Relaxed structures from a DFT study of one Al atom on free-standing monolayer 1H-WS2 with O in place of one S of the upper face

They can include metastable forms and reference structures, such as a clean host or a free molecule. Learned potentials proposed many of the starting structures, and made any amorphous part.

A slab (AlOS53W27, net moment 1 μB), relaxed in r2SCAN+rVV10:
82
Lattice="14.2655 8.2362 0 -14.2655 8.2362 0 0 0 17" pbc="T T F"
S -0.001 0.008 6.246
S -1.601 2.748 6.333
S 1.599 2.748 6.333
S -11.089 8.255 6.332
S 11.087 8.255 6.332
S -1.588 13.716 6.334
S 1.586 13.716 6.333
S -4.762 2.757 6.368
S 4.759 2.757 6.368
S -9.509 5.497 6.361
S -6.342 5.499 6.374
S -3.174 5.493 6.372
S -0.001 5.497 6.36
S 3.171 5.493 6.372
S 6.339 5.499 6.375
S 9.507 5.497 6.362
S -7.926 8.246 6.373
S -4.756 8.242 6.378
S -1.589 8.238 6.375
S 1.586 8.238 6.375
S 4.754 8.242 6.378
S 7.923 8.246 6.373
S -6.341 10.987 6.375
S -3.165 10.983 6.373
S -0.001 10.977 6.365
S 3.162 10.983 6.373
S 6.338 10.987 6.375
W -0.001 14.672 7.835
W -1.566 0.907 7.853
W 1.563 0.907 7.853
W -0.001 3.644 7.9
W -6.343 3.668 7.935
W -3.165 3.655 7.924
W 3.162 3.655 7.925
W 6.34 3.668 7.935
W -11.108 6.431 7.901
W -7.933 6.412 7.93
W -4.756 6.409 7.938
W -1.586 6.402 7.93
W 1.583 6.401 7.93
W 4.753 6.409 7.938
W 7.93 6.412 7.93
W 11.105 6.431 7.901
W -9.525 9.161 7.924
W -6.342 9.159 7.937
W -3.17 9.156 7.938
W -0.001 9.153 7.935
W 3.167 9.156 7.938
W 6.339 9.159 7.937
W 9.523 9.161 7.924
W -4.751 11.906 7.93
W -1.572 11.905 7.921
W 1.569 11.905 7.921
W 4.748 11.906 7.93
O -0.001 16.469 8.994
S -1.56 2.698 9.46
S 1.557 2.698 9.46
S -4.75 2.75 9.489
S 4.747 2.75 9.489
S -9.532 5.51 9.478
S -6.347 5.499 9.495
S -3.165 5.481 9.492
S -0.001 5.468 9.479
S 3.162 5.481 9.492
S 6.345 5.499 9.496
S 9.53 5.51 9.478
S -11.148 8.247 9.467
S -7.94 8.244 9.49
S -4.757 8.242 9.499
S -1.585 8.232 9.495
S 1.583 8.232 9.495
S 4.754 8.242 9.499
S 7.937 8.244 9.49
S 11.145 8.247 9.467
S -6.337 10.992 9.495
S -3.159 10.998 9.49
S -0.001 10.989 9.492
S 3.157 10.998 9.49
S 6.335 10.992 9.495
S -1.563 13.785 9.465
S 1.561 13.785 9.465
Al 0.001 15.858 10.754

A slab (AlOS53W27, net moment 1 μB), relaxed in r2SCAN+rVV10:
82
Lattice="14.2655 8.2362 0 -14.2655 8.2362 0 0 0 17" pbc="T T F"
S 0.008 0.017 6.245
S -1.593 2.773 6.334
S 1.606 2.763 6.332
S -11.085 8.269 6.333
S 11.086 8.26 6.334
S -1.572 13.732 6.332
S 1.581 13.733 6.333
S -4.759 2.769 6.365
S 4.769 2.765 6.368
S -9.504 5.508 6.36
S -6.337 5.512 6.375
S -3.171 5.505 6.373
S 0.007 5.511 6.361
S 3.18 5.507 6.373
S 6.346 5.51 6.376
S 9.515 5.507 6.361
S -7.921 8.258 6.372
S -4.75 8.254 6.378
S -1.58 8.253 6.375
S 1.593 8.253 6.375
S 4.761 8.254 6.378
S 7.931 8.262 6.374
S -6.333 10.999 6.375
S -3.161 10.996 6.373
S 0.008 10.992 6.368
S 3.172 10.999 6.372
S 6.342 10.999 6.375
W -1.557 0.92 7.834
W 1.568 0.922 7.852
W -6.338 3.68 7.936
W -3.17 3.664 7.922
W 0.017 3.659 7.901
W 3.173 3.665 7.924
W 6.349 3.679 7.935
W -11.108 6.435 7.9
W -7.929 6.429 7.93
W -4.751 6.423 7.938
W -1.579 6.417 7.93
W 1.589 6.418 7.93
W 4.762 6.423 7.938
W 7.937 6.427 7.93
W 11.123 6.424 7.901
W -9.518 9.169 7.924
W -6.337 9.17 7.938
W -3.163 9.169 7.937
W 0.007 9.167 7.935
W 3.174 9.171 7.938
W 6.346 9.171 7.938
W 9.526 9.181 7.922
W -4.746 11.919 7.93
W -1.569 11.924 7.924
W 1.584 11.926 7.924
W 4.752 11.92 7.93
W 0.004 14.685 7.852
O -0.002 0.023 8.994
S -1.545 2.717 9.465
S 1.57 2.716 9.467
S -4.747 2.762 9.493
S 4.757 2.758 9.489
S -9.529 5.523 9.479
S -6.344 5.513 9.496
S -3.161 5.493 9.49
S 0.007 5.484 9.478
S 3.171 5.496 9.49
S 6.352 5.51 9.495
S 9.539 5.52 9.478
S -1.578 8.248 9.495
S 1.59 8.248 9.496
S 11.159 8.248 9.465
S -11.149 8.257 9.46
S -7.936 8.256 9.492
S -4.749 8.254 9.499
S 4.761 8.254 9.499
S 7.946 8.259 9.49
S -6.33 11.003 9.496
S -3.155 11.01 9.49
S 0.009 11.006 9.489
S 3.166 11.013 9.492
S 6.338 11.005 9.496
S -1.548 13.787 9.466
S 1.558 13.795 9.459
Al -0.531 0.327 10.755

A slab (AlOS53W27, net moment 1 μB), relaxed in r2SCAN+rVV10:
82
Lattice="14.2655 8.2362 0 -14.2655 8.2362 0 0 0 17" pbc="T T F"
Al 12.574 9.211 5.984
S -14.229 8.215 7.659
S -1.6 2.777 7.829
S 1.618 2.752 7.824
S 11.06 8.232 7.83
S -11.081 8.251 7.835
S -1.574 13.695 7.825
S 1.579 13.706 7.835
S -4.786 2.763 7.86
S -9.509 5.489 7.87
S -6.35 5.502 7.888
S -3.182 5.501 7.878
S 0.006 5.504 7.867
S 3.178 5.496 7.885
S 6.339 5.493 7.891
S -7.926 8.241 7.886
S -4.759 8.239 7.896
S -1.588 8.236 7.891
S 1.586 8.237 7.891
S 4.75 8.237 7.896
S 7.91 8.24 7.879
S -9.496 10.988 7.879
S -6.341 10.979 7.892
S -3.171 10.972 7.885
S 0.001 10.965 7.878
S 3.165 10.979 7.885
S 6.326 10.983 7.888
S -4.764 13.714 7.867
W -1.522 0.879 9.322
W 1.538 0.896 9.336
W -0.008 14.692 9.337
W 0.024 3.641 9.394
W 3.168 3.649 9.43
W -6.35 3.666 9.443
W -3.191 3.652 9.419
W -11.117 6.418 9.401
W -7.939 6.413 9.444
W -1.586 6.395 9.439
W 1.585 6.4 9.443
W 7.934 6.411 9.44
W -9.525 9.154 9.432
W 9.507 9.173 9.419
W -4.751 11.899 9.443
W -1.576 11.903 9.429
W 1.575 11.906 9.431
W 4.741 11.904 9.444
W -3.142 14.63 9.394
W 6.343 3.662 9.451
W -4.759 6.406 9.451
W 4.755 6.406 9.454
W -0.001 9.148 9.45
W -6.346 9.152 9.456
W -3.17 9.15 9.454
W 3.166 9.155 9.455
W 6.338 9.154 9.451
O -0.003 0.001 10.385
S -1.557 2.675 10.926
S 11.17 8.247 10.926
S -4.749 2.741 10.993
S 1.555 2.677 10.955
S 4.744 2.739 11
S -9.546 5.51 10.989
S -6.353 5.494 11.007
S -3.168 5.467 10.998
S 0.002 5.451 10.984
S 3.163 5.473 11.005
S 6.35 5.495 11.009
S -11.177 8.248 10.952
S -7.951 8.24 11.007
S -4.757 8.235 11.016
S -1.585 8.225 11.008
S 1.581 8.228 11.012
S 4.755 8.238 11.016
S 7.947 8.245 10.998
S -6.336 10.988 11.013
S -3.159 10.996 11.005
S -0.001 10.993 11
S 3.153 11 11.007
S 6.33 10.99 11.007
S -4.72 13.745 10.985
S -1.541 13.786 10.955
S 1.533 13.79 10.951

A slab (AlOS53W27, net moment 1 μB), relaxed in r2SCAN+rVV10:
82
Lattice="14.2655 8.2362 0 -14.2655 8.2362 0 0 0 17" pbc="T T F"
Al -1.728 15.441 5.944
S 0.007 0.009 7.708
S 1.607 2.749 7.877
S -4.774 2.758 7.918
S -1.6 2.754 7.871
S 4.764 2.753 7.918
S -9.509 5.491 7.913
S -6.347 5.494 7.931
S -3.177 5.488 7.925
S 0 5.497 7.91
S 3.172 5.492 7.924
S 6.337 5.494 7.929
S 9.496 5.484 7.899
S -7.925 8.238 7.926
S -4.761 8.231 7.935
S -1.591 8.226 7.93
S 1.587 8.231 7.931
S 4.748 8.238 7.935
S 7.909 8.243 7.922
S -11.081 8.253 7.876
S 11.084 8.261 7.874
S -6.343 10.976 7.929
S -3.173 10.964 7.919
S 0.002 10.957 7.913
S 3.164 10.978 7.926
S 6.332 10.983 7.932
S -1.574 13.706 7.882
S 1.584 13.712 7.877
W -1.53 0.894 9.377
W 1.546 0.891 9.388
W 0.002 3.64 9.44
W -11.115 6.425 9.443
W 11.098 6.418 9.435
W 0.011 14.71 9.382
W -3.166 3.643 9.469
W -6.348 3.664 9.49
W 3.165 3.651 9.471
W 6.34 3.663 9.488
W -7.937 6.408 9.486
W -4.758 6.399 9.494
W -1.587 6.392 9.484
W 1.583 6.395 9.484
W 4.751 6.404 9.493
W 7.932 6.411 9.478
W -3.173 9.147 9.491
W -0.003 9.145 9.487
W -9.526 9.155 9.472
W -6.345 9.151 9.493
W 3.164 9.154 9.494
W 6.335 9.153 9.492
W 9.506 9.16 9.473
W -4.748 11.897 9.477
W -1.577 11.878 9.47
W 1.566 11.903 9.47
W 4.744 11.903 9.485
O 0.002 0.01 10.435
S -1.554 2.674 10.993
S 1.557 2.678 10.997
S 4.743 2.742 11.039
S -9.546 5.511 11.03
S -3.165 5.465 11.044
S -0.001 5.455 11.03
S 3.161 5.471 11.046
S 6.349 5.494 11.047
S 9.54 5.508 11.022
S -11.169 8.247 11.001
S -7.948 8.24 11.046
S -1.587 8.223 11.049
S 7.939 8.239 11.044
S 11.167 8.245 10.985
S -6.335 10.987 11.047
S -3.159 10.991 11.043
S -0.005 10.989 11.041
S 3.15 10.999 11.044
S 9.516 10.976 11.039
S -1.546 13.78 10.977
S 1.537 13.788 10.993
S -6.352 5.491 11.052
S -4.758 8.233 11.055
S 1.58 8.226 11.051
S 4.75 8.238 11.056
S 6.331 10.987 11.051

A slab (AlOS53W27, net moment 1 μB), relaxed in r2SCAN+rVV10:
82
Lattice="14.2655 8.2362 0 -14.2655 8.2362 0 0 0 17" pbc="T T F"
Al 0.002 1.987 5.944
S -0.001 16.456 7.709
S -1.611 2.74 7.877
S 1.609 2.741 7.877
S -6.345 5.494 7.932
S -3.185 5.496 7.923
S -0.001 5.5 7.9
S 3.183 5.496 7.922
S 6.343 5.494 7.932
S -11.082 8.24 7.875
S -7.926 8.239 7.926
S -4.76 8.237 7.936
S -1.59 8.235 7.93
S 1.588 8.235 7.93
S 4.757 8.237 7.936
S 7.924 8.239 7.926
S 11.08 8.24 7.875
S -9.49 10.987 7.916
S -6.335 10.98 7.932
S -3.171 10.975 7.926
S -0.001 10.965 7.918
S 3.169 10.975 7.926
S 6.333 10.98 7.932
S 9.488 10.986 7.916
S -4.76 13.72 7.912
S -1.579 13.701 7.875
S 1.576 13.701 7.875
S 4.758 13.721 7.912
W -0.002 3.645 9.435
W -12.731 9.108 9.381
W 12.728 9.109 9.381
W -3.147 14.643 9.442
W 3.145 14.643 9.442
W -0.001 14.681 9.387
W -3.186 3.654 9.473
W 3.184 3.654 9.473
W -7.936 6.41 9.485
W -4.76 6.405 9.493
W -1.586 6.395 9.478
W 1.585 6.395 9.479
W 4.757 6.405 9.493
W 7.934 6.41 9.485
W -0.001 9.145 9.488
W -9.525 9.156 9.47
W -6.346 9.151 9.495
W -3.171 9.151 9.494
W 3.169 9.151 9.494
W 6.344 9.151 9.495
W 9.523 9.155 9.47
W -7.922 11.897 9.489
W -4.748 11.901 9.486
W -1.578 11.904 9.472
W 1.575 11.904 9.472
W 4.746 11.901 9.486
W 7.92 11.897 9.489
O -0.002 16.461 10.431
S -1.558 2.678 10.984
S 1.556 2.678 10.983
S -0.001 5.45 11.022
S -3.168 5.472 11.044
S 3.166 5.472 11.044
S -11.173 8.241 10.992
S -7.951 8.24 11.045
S -1.584 8.224 11.048
S 1.582 8.224 11.048
S 7.949 8.24 11.046
S 11.171 8.241 10.992
S -9.519 10.974 11.041
S -3.158 10.995 11.046
S -0.001 10.989 11.039
S 3.156 10.995 11.046
S 9.517 10.974 11.041
S -4.724 13.742 11.03
S 4.721 13.742 11.03
S -1.54 13.782 11
S 1.537 13.782 11
S -6.351 5.493 11.05
S 6.349 5.493 11.05
S -4.758 8.235 11.056
S 4.756 8.235 11.056
S -6.334 10.987 11.052
S 6.332 10.987 11.052

A slab (AlOS53W27, net moment 1 μB), relaxed in r2SCAN+rVV10:
82
Lattice="14.2655 8.2362 0 -14.2655 8.2362 0 0 0 17" pbc="T T F"
S -0.23 16.275 6.749
S 3.174 5.803 6.93
S -7.765 8.097 6.942
S 10.977 8.175 6.927
S -1.727 13.584 6.902
S -1.543 2.691 6.995
S 1.637 3.044 6.977
S -6.285 5.419 7.014
S -3.146 5.441 7.018
S 6.288 5.478 7.021
S 0 5.575 7.019
S -11.002 8.18 7.011
S -4.729 8.175 7.019
S -1.605 8.232 7.008
S 7.884 8.22 7
S 4.763 8.336 7.015
S 1.554 8.35 7.005
S -6.414 10.936 7.021
S -3.251 10.916 6.991
S 9.532 10.945 7.004
S -0.056 10.97 6.991
S 3.163 11.008 7.009
S 6.356 10.992 7.011
S 1.544 13.649 6.95
S -4.852 13.664 6.979
S 4.771 13.699 7.012
S 4.634 2.695 7.093
W -0.171 14.469 8.444
Al -13.197 8.405 8.524
W 12.579 9.006 8.457
W -1.678 11.845 8.545
W -3.245 14.575 8.506
W 2.82 1.749 8.595
W -3.13 3.592 8.566
W 6.286 3.645 8.587
W -0.001 3.74 8.567
W 3.135 4.177 8.592
W -7.852 6.331 8.586
W -4.722 6.344 8.588
W -1.592 6.417 8.581
W 7.877 6.387 8.565
W 4.761 6.533 8.589
W 1.581 6.569 8.586
W -9.216 8.888 8.592
W -6.306 9.085 8.588
W -3.184 9.118 8.58
W 9.487 9.104 8.554
W -0.045 9.186 8.576
W 3.154 9.219 8.586
W 6.349 9.187 8.582
W -4.819 11.846 8.563
W 1.534 11.889 8.556
W 4.764 11.895 8.579
W 7.96 11.852 8.581
W 3.124 14.551 8.554
O -0.289 16.234 9.582
S -1.512 2.597 10.068
S 4.641 2.695 10.096
S -3.136 5.421 10.142
S 6.31 5.487 10.142
S -0.005 5.559 10.137
S -11.024 8.159 10.141
S 7.915 8.215 10.137
S 11.07 8.155 10.091
S -3.233 10.948 10.137
S 9.551 10.921 10.132
S -6.393 10.95 10.14
S -0.065 11.003 10.128
S 3.143 11.031 10.142
S -4.802 13.69 10.109
S -1.685 13.672 10.097
S 1.47 13.723 10.091
S 4.745 13.705 10.135
S 1.619 3.041 10.188
S -6.285 5.413 10.159
S -7.763 8.095 10.239
S -4.721 8.18 10.154
S -1.602 8.237 10.152
S 4.767 8.342 10.159
S 1.545 8.358 10.163
S 6.356 10.993 10.153
S 3.173 5.806 10.251

A slab (AlOS53W27, net moment 1 μB), relaxed in r2SCAN+rVV10:
82
Lattice="14.2655 8.2362 0 -14.2655 8.2362 0 0 0 17" pbc="T T F"
S -11.031 8.36 5.901
S 4.775 2.765 7.731
S -9.534 5.512 7.687
S -6.357 5.504 7.745
S 6.335 5.496 7.748
S 9.501 5.493 7.744
S 4.738 8.236 7.741
S 7.918 8.244 7.737
S -7.919 8.261 7.727
S 11.108 8.253 7.74
S 3.14 10.973 7.736
S 6.321 10.988 7.727
S -1.597 13.721 7.745
S 1.511 13.7 7.718
S -1.606 2.73 7.795
S -0.02 5.449 7.798
S -3.183 5.478 7.771
S 3.158 5.479 7.774
S -14.094 8.241 7.798
S -4.757 8.233 7.757
S -1.598 8.22 7.763
S 1.564 8.212 7.765
S -6.333 10.982 7.76
S -3.177 10.976 7.755
S -0.026 10.96 7.752
S 9.497 10.988 7.752
S 1.582 2.721 7.875
W -11.591 8.824 7.897
W 3.123 14.58 9.215
W -3.2 3.65 9.341
W 6.35 3.674 9.32
W -7.962 6.436 9.286
W -4.77 6.406 9.32
W -1.606 6.402 9.339
W 1.571 6.391 9.341
W 4.75 6.417 9.314
W 7.919 6.418 9.305
W 11.087 6.414 9.304
W -6.335 9.144 9.327
W -3.178 9.148 9.324
W -0.018 9.141 9.324
W 12.663 9.129 9.332
W -9.412 9.197 9.317
W 3.156 9.152 9.309
W 6.326 9.161 9.297
W 9.498 9.151 9.308
W -4.755 11.901 9.316
W -1.598 11.895 9.318
W 1.554 11.891 9.305
W 4.73 11.911 9.282
W 7.897 11.9 9.299
W -0.053 14.639 9.315
W -0.076 3.656 9.413
W 3.208 3.67 9.358
Al 0.986 1.104 10.019
S -11.285 8.316 10.516
O -0.175 16.354 10.535
S -9.564 5.522 10.838
S -1.654 2.699 10.937
S -6.386 5.496 10.854
S -3.203 5.488 10.898
S -0.036 5.519 10.927
S 3.186 5.516 10.895
S 6.344 5.509 10.877
S 9.502 5.503 10.87
S -7.914 8.21 10.916
S -4.757 8.23 10.89
S -1.601 8.238 10.894
S 1.579 8.239 10.884
S 7.909 8.248 10.866
S 11.081 8.227 10.886
S 4.749 8.252 10.869
S -9.481 10.988 10.907
S -6.332 10.984 10.88
S -3.178 10.984 10.884
S -0.015 10.979 10.882
S 3.159 10.994 10.858
S 6.307 10.996 10.855
S 9.462 10.977 10.878
S -1.611 13.737 10.883
S 1.555 13.761 10.852
S 1.587 2.929 11.099

A slab (AlOS53W27, net moment 1 μB), relaxed in r2SCAN+rVV10:
82
Lattice="14.2655 8.2362 0 -14.2655 8.2362 0 0 0 17" pbc="T T F"
S 13.506 7.896 6.221
S -11.298 8.04 6.746
Al 0.918 0.686 6.92
S 1.547 2.892 7.043
S -1.682 2.82 7.08
S 10.86 8.238 7.105
S -1.699 13.568 7.104
S 1.588 13.657 7.115
S -0.015 5.585 7.237
S -0.024 10.946 7.247
S -9.41 5.5 7.321
S -3.207 5.523 7.303
S 3.198 5.554 7.323
S 4.742 8.239 7.344
S 7.834 8.212 7.29
S -1.611 8.252 7.314
S 1.584 8.256 7.307
S -3.242 10.93 7.311
S 3.182 10.983 7.284
S 6.336 10.981 7.32
S 9.44 10.998 7.257
S -4.865 13.661 7.257
S 6.281 5.412 7.386
S -6.342 5.514 7.387
S -4.774 8.234 7.412
S -6.41 10.925 7.444
S -7.9 8.253 7.529
S -9.648 10.763 7.552
W 12.645 9.104 8.423
W -0.062 14.693 8.429
W -0.084 3.685 8.686
W -11.094 6.44 8.713
W 11.058 6.404 8.682
O -13.824 8.452 8.694
W -11.569 9.467 8.662
W -3.178 3.621 8.779
W 9.46 9.144 8.794
W -1.611 11.883 8.792
W 1.547 11.93 8.776
W 3.137 3.831 8.95
W -4.731 6.385 8.943
W -1.584 6.408 8.852
W 1.577 6.425 8.865
W 4.741 6.43 8.936
W 7.897 6.399 8.872
W -3.155 9.149 8.921
W -0.01 9.167 8.857
W 3.152 9.181 8.879
W 6.323 9.159 8.893
W -4.772 11.895 8.902
W 4.753 11.901 8.868
W 7.926 11.879 8.889
W 6.307 3.642 9.027
W -7.886 6.396 9.005
W -6.275 9.13 9.062
W -9.223 9.081 9.3
S -1.527 2.55 10.188
S 1.517 2.667 10.234
S 11.227 8.252 10.18
S -1.508 13.863 10.169
S 1.448 13.916 10.174
S -3.114 5.4 10.421
S -0.02 5.417 10.366
S 9.572 5.55 10.378
S -1.549 8.224 10.446
S 7.944 8.238 10.426
S 1.559 8.263 10.431
S 9.553 10.936 10.39
S -3.136 11.029 10.443
S -0.011 11.044 10.375
S 3.109 11.05 10.402
S 4.66 13.723 10.409
S -6.291 5.411 10.509
S 6.356 5.529 10.502
S 3.129 5.588 10.531
S -11.071 8.121 10.501
S -4.64 8.197 10.547
S 4.733 8.286 10.47
S 6.325 10.989 10.452
S -6.295 11.03 10.556
S 4.736 2.865 10.652
S -7.684 8.092 10.779

A slab (AlOS53W27, net moment 1 μB), relaxed in r2SCAN+rVV10:
82
Lattice="14.2655 8.2362 0 -14.2655 8.2362 0 0 0 17" pbc="T T F"
S 13.825 8.033 6.522
S -10.627 8.049 6.617
Al -12.669 8.656 6.827
S -1.656 13.643 7.031
S 1.576 13.678 6.976
S 9.47 5.481 7.12
S -7.844 8.252 7.144
S 11.003 8.261 7.081
S -0.016 10.948 7.101
S -3.195 10.956 7.138
S 3.182 10.96 7.107
S 6.364 10.973 7.149
S 4.822 13.667 7.083
S -4.751 2.763 7.165
S -1.576 2.782 7.16
S 4.751 2.79 7.167
S -6.309 5.49 7.157
S -3.161 5.491 7.188
S 0.003 5.494 7.203
S 3.163 5.501 7.196
S 6.329 5.503 7.168
S -4.742 8.229 7.178
S -1.591 8.229 7.171
S 1.584 8.226 7.166
S 4.757 8.243 7.164
S 7.909 8.244 7.157
S -6.344 10.983 7.161
S 1.588 2.68 7.377
W -11.096 6.42 8.52
W -0.039 14.664 8.457
W 11.088 6.411 8.63
W -9.506 9.15 8.647
W 12.68 9.088 8.572
W 1.574 11.914 8.622
W -3.164 3.65 8.739
W -6.338 3.666 8.727
W 6.346 3.67 8.728
W -7.919 6.408 8.685
W -4.75 6.404 8.745
W 4.756 6.431 8.74
W 7.925 6.414 8.717
W -6.322 9.158 8.735
W -3.168 9.158 8.733
W -0.001 9.164 8.713
W 3.167 9.169 8.713
W 6.341 9.161 8.727
W 9.503 9.156 8.712
W -4.754 11.904 8.708
W -1.592 11.895 8.661
W 4.756 11.893 8.679
W -0.013 3.703 8.802
W 3.208 3.711 8.792
W -1.585 6.42 8.753
W 1.583 6.426 8.761
W 1.402 1.03 9.195
O -0.122 16.365 9.651
S -1.525 13.792 10.146
S 1.54 13.825 10.081
S 9.546 5.513 10.25
S -11.079 8.171 10.224
S 11.156 8.224 10.212
S 0.012 11.034 10.229
S 3.138 11.035 10.236
S 4.687 13.76 10.182
S -1.582 2.632 10.265
S -6.364 5.5 10.286
S -3.168 5.478 10.312
S -0.018 5.54 10.341
S 3.195 5.548 10.333
S 6.352 5.503 10.293
S -7.953 8.241 10.251
S -4.75 8.242 10.306
S 7.934 8.241 10.287
S -1.579 8.267 10.3
S 1.584 8.279 10.295
S 4.751 8.271 10.292
S -9.479 10.944 10.282
S -6.327 10.998 10.29
S -3.152 11.015 10.269
S 6.323 11.003 10.278
S 9.51 10.976 10.292
S 1.603 2.963 10.478
